Relaxed surfaces of Ag13Zn2 (C2/m)

Miller indices refer to the conventional cell with roughly a = 14.6 Å, b = 4.0 Å, c = 8.6 Å, beta = 101.3°. A slab's termination, or an adsorbate's site, needn't be the most stable one. Unless it was free, the lattice is the bulk crystal's, which may come from another functional.

A (31-1) slab (52 Ag and 8 Zn atoms), relaxed in r2SCAN+rVV10 with the first 22 atoms held:
60
Lattice="9.4896 0 0 -3.9208 8.6543 0 0 0 26.2923" pbc="T T F"
Ag 6.101 5.543 11.024
Ag 3.511 6.716 11.232
Ag 0.887 7.893 11.409
Ag 2.222 0.435 11.615
Ag -0.326 1.676 11.841
Ag 6.577 2.872 12.046
Ag 3.953 4.049 12.224
Ag 1.363 5.222 12.431
Ag -1.229 6.448 12.624
Zn 5.691 7.66 12.839
Ag 7.037 0.198 13.055
Ag 4.427 1.407 13.237
Ag 1.817 2.616 13.419
Zn -0.758 3.809 13.635
Ag 6.162 5.021 13.85
Ag 3.57 6.247 14.043
Ag 0.98 7.42 14.25
Ag -1.644 8.597 14.428
Ag -0.309 1.138 14.633
Ag 6.632 2.38 14.859
Ag 4.046 3.576 15.065
Ag 1.422 4.753 15.242
Ag -0.009 0.035 7.317
Ag 6.88 1.18 7.487
Zn 4.391 2.269 7.869
Ag 1.87 3.474 7.945
Ag -0.753 4.857 8.081
Ag 6.2 6.092 8.238
Ag 3.487 7.158 8.371
Ag 0.86 8.293 8.564
Ag 2.255 0.828 8.763
Ag -0.346 2.195 9.002
Ag 6.539 3.4 9.135
Ag 3.994 4.559 9.337
Ag 1.39 5.718 9.585
Zn -1.183 6.953 9.781
Ag 5.666 8.155 10.066
Ag 6.966 0.711 10.239
Ag 4.353 1.906 10.466
Zn 1.795 3.079 10.665
Ag -0.779 4.317 10.854
Ag -1.183 5.916 15.424
Ag 5.702 7.167 15.621
Zn 3.143 8.394 15.81
Ag 4.495 0.906 16.002
Ag 1.878 2.104 16.237
Ag -0.733 3.3 16.466
Zn 6.109 4.514 16.699
Ag 3.538 5.738 16.891
Ag 0.926 6.891 17.134
Ag -1.612 8.079 17.323
Ag -0.288 0.704 17.507
Ag 6.617 1.995 17.698
Ag 4.078 3.172 17.914
Ag 1.4 4.255 18.066
Ag -1.29 5.389 18.186
Ag 5.672 6.658 18.38
Ag 3.067 7.993 18.493
Zn 4.497 0.538 18.6
Ag 2.002 1.623 18.961

A (11-2) slab (52 Ag and 8 Zn atoms), relaxed in r2SCAN+rVV10 with the first 22 atoms held:
60
Lattice="7.6174 0 0 -3.8333 11.1184 0 0 0 25.9094" pbc="T T F"
Ag 3.353 2.091 10.908
Ag 6.105 3.017 11.1
Zn 1.203 3.919 11.299
Ag 3.887 4.814 11.493
Ag -0.953 5.732 11.7
Ag 1.717 6.628 11.888
Ag 4.464 7.555 12.077
Ag -0.407 8.481 12.266
Ag 2.263 9.378 12.454
Ag -2.577 10.296 12.661
Zn 3.94 0.072 12.855
Ag 6.656 0.975 13.054
Ag 1.79 1.901 13.246
Ag 4.48 2.771 13.463
Ag -0.388 3.739 13.618
Ag 2.302 4.609 13.835
Ag 5.054 5.535 14.027
Zn 0.152 6.437 14.226
Ag 2.836 7.332 14.42
Ag -2.004 8.25 14.627
Ag 0.666 9.147 14.815
Ag 3.413 10.073 15.004
Ag 4.999 7.163 7.324
Ag 0.098 8.018 7.56
Ag 2.764 8.904 7.674
Ag -2.094 9.885 7.792
Ag 0.607 10.733 7.989
Ag 7.192 0.518 8.153
Zn 2.291 1.378 8.437
Ag 4.97 2.287 8.547
Ag 0.125 3.184 8.745
Ag 2.789 4.044 8.923
Ag 5.524 5.001 9.081
Ag 0.635 5.883 9.312
Ag 3.285 6.795 9.489
Ag -1.531 7.737 9.782
Zn 1.199 8.616 9.966
Ag 3.893 9.566 10.147
Ag -0.964 10.479 10.355
Ag 5.548 0.25 10.539
Ag 0.662 1.214 10.714
Ag -1.462 11.027 15.163
Ag 5.047 0.789 15.372
Ag 0.194 1.716 15.584
Zn 2.875 2.639 15.752
Ag 5.571 3.528 15.97
Ag 0.684 4.505 16.081
Ag 3.473 5.394 16.423
Ag -1.449 6.349 16.642
Ag 1.232 7.186 16.892
Ag 3.985 8.097 17.009
Zn -0.926 9.024 17.106
Ag 1.757 9.885 17.364
Ag -3.076 10.769 17.548
Ag 3.437 0.557 17.723
Ag 6.172 1.474 17.939
Ag 1.308 2.388 18.093
Ag 3.973 3.305 18.258
Ag -0.858 4.205 18.403
Zn 1.792 4.979 18.414
